Relaxed structures from a DFT study of an O vacancy near the interface of orthorhombic Hf0.5Zr0.5O2(100) on amorphous SiO2

They can include metastable forms and reference structures, such as a clean host or a free molecule. Learned potentials proposed many of the starting structures, and made any amorphous part.

A reaction's end (H2Hf25O173Si37Zr25, charge +2), relaxed in HSE06:
262
Lattice="11.3069 0 0 0.0483 11.343 0 0 0 25.8547" pbc="T T T"
O 9.686 7.976 0.015
O 2.878 5.996 0.149
O 11.199 10.255 0.057
O 6.743 1.061 0.184
O 4.955 7.646 0.228
O 9.31 1.881 0.291
O 0.342 6.773 0.316
O 7.267 8.842 0.264
O 4.893 4.119 0.418
O 2.453 10.914 0.379
Zr 2.421 1.825 0.944
Zr 9.117 4.115 0.943
Hf 1.093 4.964 0.928
Hf 3.554 9.27 1.022
Zr 11.289 8.585 1.192
Zr 4.645 5.837 1.278
Zr 6.828 10.684 1.278
Hf 10.463 0.595 1.433
Hf 5.919 2.773 1.366
Hf 8.226 7.389 1.397
O 4.242 1.612 1.804
O 10.912 3.712 1.849
O 8.786 10.74 1.766
O 6.585 6.197 1.875
O 1.856 8.46 1.889
O 7.691 3.327 2.44
O 5.326 10.1 2.428
O 0.926 1.089 2.466
O 2.022 3.4 2.452
O 8.887 5.607 2.592
O 9.902 7.929 2.56
O 3.214 5.588 2.651
O 4.157 7.926 2.657
O 11.029 10.225 2.696
O 6.483 1.025 2.757
O 0.709 6.156 2.939
O 5.297 4.034 3.018
O 7.485 8.681 2.976
O 9.794 1.625 3.114
O 3.015 10.757 3.062
Zr 4.593 0.511 3.611
Zr 0.259 2.845 3.602
Zr 7.054 5.114 3.638
Zr 2.419 7.327 3.593
Zr 9.258 9.697 3.706
Hf 7.954 1.815 4.014
Hf 3.43 4.076 4.001
Hf 10.306 6.301 4
Hf 5.643 8.597 3.958
Hf 1.254 10.882 3.979
O 3.521 1.99 4.5
O 10.357 4.248 4.535
O 5.835 6.541 4.482
O 1.261 8.796 4.516
O 8.107 11.106 4.553
O 0.52 1.284 5.04
O 7.309 3.562 5.066
O 2.762 5.815 5.108
O 9.577 8.096 5.054
O 5.069 10.351 5.062
O 1.686 3.548 5.236
O 8.476 5.828 5.221
O 3.95 8.086 5.272
O 10.711 10.381 5.277
O 6.197 1.298 5.356
O 4.693 4.266 5.717
O 0.189 6.539 5.717
O 6.969 8.833 5.687
O 2.473 11.091 5.742
O 9.183 2.034 5.764
Zr 0.076 8.631 6.245
Zr 2.316 1.798 6.271
Zr 9.118 4.088 6.276
Zr 4.584 6.34 6.253
Zr 6.859 10.893 6.274
Hf 10.375 0.639 6.592
Hf 1.364 5.134 6.623
Hf 8.131 7.427 6.566
Hf 3.658 9.682 6.611
Hf 5.867 2.889 6.652
O 6.435 6.25 7.113
O 4.134 1.767 7.247
O 10.946 3.998 7.191
O 1.916 8.596 7.155
O 8.674 10.87 7.201
O 0.824 1.144 7.605
O 9.887 7.977 7.645
O 7.631 3.452 7.721
O 3.139 5.669 7.669
O 5.421 10.252 7.724
O 8.794 5.702 7.845
O 11.033 10.222 7.829
O 1.988 3.402 7.942
O 4.269 7.993 7.871
O 6.52 1.175 7.994
O 0.758 6.299 8.324
O 7.525 8.58 8.334
O 9.782 1.784 8.441
O 5.26 3.998 8.416
O 3.081 10.847 8.386
Zr 2.483 7.425 8.833
Zr 0.176 2.91 8.937
Zr 6.956 5.24 8.882
Zr 9.215 9.756 8.854
Zr 4.742 0.653 8.957
Hf 1.22 10.859 9.107
Hf 10.224 6.447 9.168
Hf 7.937 1.949 9.328
Hf 3.436 4.05 9.307
Hf 5.713 8.716 9.265
O 5.718 6.657 9.67
O 1.256 8.803 9.706
O 10.389 4.425 9.886
O 3.567 1.98 10.035
O 8.313 11.299 10.003
O 0.653 1.236 10.113
O 2.751 5.822 10.218
O 9.646 8.189 10.242
O 7.318 3.725 10.4
O 8.437 6.002 10.392
O 10.717 10.409 10.353
O 5.003 10.452 10.41
O 3.857 8.203 10.53
O 6.214 1.445 10.619
O 1.628 3.539 10.627
O 7.027 9.022 10.913
O 4.688 4.337 11.031
O 0.139 6.68 11.011
O 9.171 2.246 11.145
O 2.239 10.86 11.103
Zr 4.482 6.398 11.406
Zr 0.113 8.76 11.396
Zr 2.172 1.595 11.497
Zr 9.037 4.311 11.501
Hf 9.998 0.464 11.654
Zr 6.813 11.004 11.688
Hf 1.22 5.257 11.806
Hf 8.231 7.589 11.807
Hf 3.615 9.654 12.001
Hf 5.92 3.07 12.069
O 6.393 6.434 12.125
H 1.963 8.489 12.224
O 10.862 4.019 12.53
O 0.273 1.502 12.608
O 8.501 11.165 12.63
O 2.978 5.902 12.76
O 9.891 8.225 12.832
O 11.014 10.332 12.93
O 3.421 0.853 12.991
O 8.771 5.851 12.979
O 6.082 1.296 13.111
O 4.618 7.824 13.089
O 5.213 10.405 13.121
O 7.427 3.87 13.207
O 1.884 3.282 13.269
Si 0.266 2.888 13.422
O 4.489 3.369 13.505
Si 6.1 7.314 13.529
O 7.291 8.351 13.483
O 0.81 5.916 13.729
Si 4.817 0.535 13.786
Si 10.315 9.292 13.992
Si 7.788 5.215 14.134
O 2.607 9.909 14.148
H 2.329 10.833 14.227
Si 2.291 6.14 14.268
Si 3.162 3.506 14.371
O 6.459 6.096 14.574
O 0.298 8.663 14.74
O 11.021 2.672 14.868
O 2.924 4.917 15.109
O 2.595 7.492 15.092
O 9.214 9.61 15.117
Si 1.811 8.882 15.208
O 4.748 0.684 15.403
O 2.864 2.362 15.472
O 8.651 5.029 15.474
O 0.391 0.296 15.971
Si 11.057 1.766 16.208
Si 4.107 1.851 16.38
O 9.514 7.366 16.435
O 5.06 3.164 16.515
O 9.515 1.54 16.611
Si 9.197 8.948 16.624
Si 9.391 5.78 16.724
O 1.754 9.541 16.676
O 10.784 5.007 17.018
Si 0.53 10.51 17.164
O 0.541 2.644 17.3
O 7.493 3.052 17.299
O 7.78 9.156 17.413
O 10.449 9.688 17.364
Si 6.044 3.58 17.741
O 3.672 1.402 17.87
Si 8.692 2.155 17.861
Si 11.07 3.822 18.106
O 6.101 5.154 18.126
O 8.629 5.578 18.11
O 0.857 11.333 18.506
O 8.077 0.938 18.702
O 9.728 3.098 18.681
Si 7.069 8.917 18.891
O 5.551 2.749 19.028
Si 7.327 5.811 19.004
O 5.458 9.062 19.178
Si 4.25 1.85 19.346
O 0.65 4.343 19.316
O 7.303 7.382 19.276
O 1.285 6.893 19.68
O 7.793 9.95 19.895
Si 8.448 0.05 19.995
O 0.569 9.359 20.038
Si 0.315 10.933 19.987
O 4.705 0.536 20.135
O 10.07 11.225 20.088
O 3.288 2.659 20.379
O 7.449 5.059 20.416
Si 1.157 5.431 20.365
O 3.087 8.713 20.41
Si 1.553 8.223 20.566
Si 4.691 8.791 20.607
O 2.62 5.082 20.914
O 0.989 0.408 21.151
O 5.072 4.345 21.223
O 7.995 0.859 21.289
Si 3.558 3.896 21.427
O 5.204 7.446 21.352
Si 4.687 0.162 21.715
Si 6.578 4.605 21.696
O 0.178 5.522 21.655
O 5.06 9.936 21.693
O 1.056 7.941 22.085
O 7.226 3.246 22.253
O 3.263 0.419 22.375
Si 7.239 1.653 22.435
O 5.747 1.051 22.544
Si 1.692 0.629 22.572
O 6.503 5.761 22.832
Si 0.446 6.622 22.82
Si 5.478 7.015 22.889
O 3.345 3.654 23.021
O 1.38 2.1 23.171
O 4.102 6.676 23.654
O 10.401 6.762 23.687
O 1.238 10.896 23.687
O 8.08 1.396 23.799
O 1.614 6.216 23.848
O 6.185 8.209 23.752
Si 2.495 2.832 24.128
Si 2.832 6.93 24.65
O 3.303 1.732 24.978
O 2.671 8.456 25.164
Si 5.894 8.67 25.25
Si 7.93 1.898 25.294
Si 10.192 6.437 25.271
Si 1.143 11.085 25.269
O 1.863 3.565 25.493
O 10.682 4.79 25.532
O 5.22 10.091 25.649
O 7.443 3.397 25.665
O 0.594 1.206 25.799
O 8.647 5.89 25.834

A reaction's end (H2Hf25O173Si37Zr25, charge +2), relaxed in HSE06:
262
Lattice="11.3069 0 0 0.0483 11.343 0 0 0 25.8547" pbc="T T T"
O 9.679 7.983 0.014
O 11.196 10.257 0.048
O 6.737 1.064 0.178
O 2.874 5.995 0.162
O 4.948 7.644 0.234
O 9.303 1.891 0.3
O 0.33 6.773 0.327
O 7.258 8.843 0.263
O 4.886 4.124 0.417
O 2.446 10.914 0.377
Zr 2.414 1.826 0.94
Zr 9.108 4.123 0.943
Hf 1.084 4.959 0.912
Hf 3.546 9.269 1.021
Zr 11.28 8.593 1.19
Zr 4.639 5.835 1.287
Zr 6.818 10.688 1.273
Hf 10.459 0.597 1.428
Hf 5.913 2.777 1.362
Hf 8.219 7.396 1.398
O 4.234 1.619 1.801
O 10.902 3.725 1.85
O 8.779 10.742 1.761
O 6.578 6.204 1.879
O 1.845 8.468 1.894
O 7.681 3.336 2.439
O 2.012 3.411 2.444
O 5.317 10.108 2.427
O 0.916 1.098 2.465
O 8.877 5.615 2.596
O 9.893 7.938 2.561
O 6.476 1.034 2.748
O 3.211 5.6 2.666
O 4.144 7.937 2.668
O 11.024 10.23 2.694
O 5.286 4.043 3.016
O 0.701 6.167 2.953
O 7.473 8.685 2.978
O 9.787 1.631 3.111
O 3.005 10.769 3.067
Zr 4.587 0.523 3.608
Zr 0.249 2.854 3.598
Zr 7.042 5.122 3.64
Zr 2.402 7.333 3.597
Zr 9.247 9.706 3.705
Hf 7.945 1.822 4.007
Hf 3.416 4.085 4.004
Hf 10.295 6.309 4.003
Hf 5.632 8.604 3.963
Hf 1.246 10.889 3.982
O 3.505 1.998 4.497
O 10.343 4.254 4.537
O 5.825 6.549 4.492
O 1.258 8.806 4.533
O 8.085 11.113 4.541
O 0.51 1.293 5.044
O 7.297 3.567 5.065
O 2.746 5.825 5.12
O 9.562 8.103 5.055
O 5.053 10.36 5.061
O 1.672 3.559 5.238
O 8.46 5.835 5.228
O 6.173 1.312 5.338
O 3.945 8.093 5.299
O 10.698 10.389 5.27
O 4.678 4.28 5.719
O 0.172 6.546 5.727
O 6.955 8.844 5.689
O 9.172 2.039 5.762
O 2.458 11.099 5.751
Zr 0.059 8.64 6.249
Zr 2.309 1.809 6.273
Zr 9.105 4.09 6.274
Zr 4.564 6.346 6.263
Zr 6.83 10.909 6.263
Hf 10.376 0.647 6.586
Hf 5.853 2.898 6.647
Hf 1.352 5.144 6.633
Hf 8.105 7.432 6.564
Hf 3.64 9.692 6.627
O 6.408 6.268 7.133
O 4.123 1.779 7.238
O 10.931 4.008 7.201
O 1.892 8.614 7.192
O 8.662 10.876 7.167
O 0.821 1.152 7.618
O 9.855 7.98 7.645
O 7.613 3.463 7.721
O 3.123 5.689 7.687
O 5.402 10.267 7.719
O 8.763 5.703 7.848
O 11.028 10.222 7.816
O 1.978 3.416 7.945
O 4.241 8.02 7.923
O 6.508 1.188 7.965
O 0.739 6.313 8.335
O 7.486 8.596 8.342
O 9.774 1.775 8.432
O 5.242 4.008 8.422
O 3.071 10.858 8.397
Zr 9.169 9.777 8.806
Zr 0.178 2.899 8.936
Zr 6.92 5.255 8.897
Zr 2.468 7.436 8.864
Zr 4.741 0.668 8.957
Hf 1.219 10.849 9.119
Hf 10.194 6.418 9.155
Hf 7.923 1.959 9.303
Hf 3.42 4.065 9.331
Hf 5.689 8.742 9.304
O 5.692 6.683 9.71
O 1.233 8.797 9.773
O 10.375 4.41 9.875
O 8.223 11.285 9.936
O 3.547 1.985 10.028
O 0.63 1.221 10.139
O 2.725 5.839 10.242
O 9.575 8.184 10.228
O 10.644 10.428 10.296
O 7.31 3.731 10.395
O 8.419 5.989 10.398
O 5.056 10.495 10.401
O 6.196 1.484 10.594
O 1.615 3.527 10.624
O 3.804 8.252 10.658
O 4.665 4.35 11.043
O 0.083 6.65 11.019
O 6.995 8.999 10.972
O 9.155 2.224 11.117
O 2.243 10.858 11.097
Zr 11.214 8.747 11.316
Zr 2.188 1.551 11.508
Zr 9.029 4.292 11.499
Zr 4.462 6.428 11.454
Hf 10.047 0.488 11.645
Zr 6.857 11.032 11.648
Hf 1.18 5.218 11.809
Hf 8.168 7.548 11.845
Hf 5.926 3.073 12.044
H 1.824 7.931 12.018
O 6.381 6.357 12.168
Hf 3.698 9.801 12.16
O 10.857 3.951 12.511
O 0.283 1.456 12.649
H 1.719 8.363 12.636
O 8.55 11.146 12.585
O 2.913 5.921 12.766
O 9.843 8.184 12.844
O 3.574 0.723 12.873
O 11.009 10.261 12.851
O 8.782 5.801 12.983
O 6.173 1.304 13.09
O 7.458 3.815 13.199
O 4.643 7.751 13.175
O 5.379 10.387 13.182
O 1.898 3.215 13.258
Si 0.272 2.856 13.442
O 4.484 3.283 13.486
Si 6.104 7.21 13.603
O 7.303 8.237 13.565
Si 4.932 0.535 13.793
O 0.778 5.791 13.762
O 2.625 9.622 13.833
Si 10.339 9.256 13.98
Si 7.824 5.142 14.149
Si 2.252 6.067 14.31
Si 3.168 3.438 14.365
O 6.476 5.975 14.618
O 0.338 8.626 14.676
O 11.028 2.687 14.892
O 2.942 4.844 15.099
Si 1.892 8.873 15.064
O 9.263 9.604 15.118
O 2.531 7.387 15.166
O 4.829 0.706 15.398
O 2.873 2.289 15.456
O 8.714 4.975 15.471
O 0.352 0.304 15.964
Si 11.034 1.762 16.225
Si 4.126 1.833 16.379
O 9.545 7.339 16.406
O 5.033 3.182 16.518
O 1.867 9.61 16.502
O 9.485 1.559 16.615
Si 9.273 8.927 16.622
Si 9.421 5.76 16.719
O 10.81 4.998 17.049
Si 0.626 10.485 17.093
O 0.522 2.613 17.337
O 7.47 3.073 17.291
O 10.569 9.618 17.329
O 7.87 9.153 17.439
Si 6.023 3.605 17.738
O 3.695 1.379 17.866
Si 8.663 2.174 17.865
Si 11.065 3.805 18.135
O 6.094 5.178 18.13
O 8.625 5.577 18.089
O 0.997 11.236 18.471
O 8.032 0.97 18.715
O 9.701 3.108 18.693
Si 7.128 8.921 18.905
O 5.54 2.769 19.025
Si 7.337 5.816 19
O 5.511 9.062 19.182
Si 4.258 1.844 19.341
O 0.645 4.315 19.349
O 7.347 7.385 19.298
O 1.285 6.878 19.685
O 7.848 9.962 19.909
Si 0.365 10.915 19.935
O 10.128 11.283 19.932
Si 8.496 0.071 19.974
O 4.726 0.533 20.126
O 0.548 9.337 20.083
O 3.289 2.645 20.376
O 7.453 5.051 20.406
Si 1.16 5.419 20.377
O 3.1 8.704 20.371
Si 1.567 8.21 20.565
Si 4.705 8.781 20.589
O 2.627 5.072 20.918
O 1.012 0.389 21.125
O 5.079 4.325 21.223
O 8.105 0.852 21.308
O 5.2 7.435 21.348
Si 3.563 3.882 21.423
Si 4.707 0.152 21.704
Si 6.587 4.592 21.687
O 0.185 5.515 21.67
O 5.057 9.923 21.684
O 1.112 7.917 22.097
O 7.246 3.233 22.234
O 3.287 0.428 22.371
Si 7.287 1.639 22.42
Si 1.708 0.62 22.55
O 5.801 1.019 22.513
O 6.503 5.748 22.824
Si 0.462 6.615 22.829
Si 5.475 7.002 22.884
O 3.351 3.643 23.019
O 1.385 2.09 23.151
O 4.101 6.665 23.657
O 10.412 6.777 23.689
O 1.252 10.895 23.677
O 8.099 1.401 23.805
O 6.179 8.195 23.754
O 1.611 6.194 23.873
Si 2.491 2.824 24.118
Si 2.834 6.921 24.656
O 3.297 1.728 24.977
O 2.668 8.449 25.167
Si 5.886 8.665 25.249
Si 7.928 1.903 25.295
Si 10.187 6.444 25.27
Si 1.142 11.087 25.257
O 1.853 3.561 25.48
O 10.671 4.793 25.523
O 5.212 10.088 25.645
O 7.436 3.402 25.664
O 0.589 1.206 25.792
O 8.641 5.898 25.834
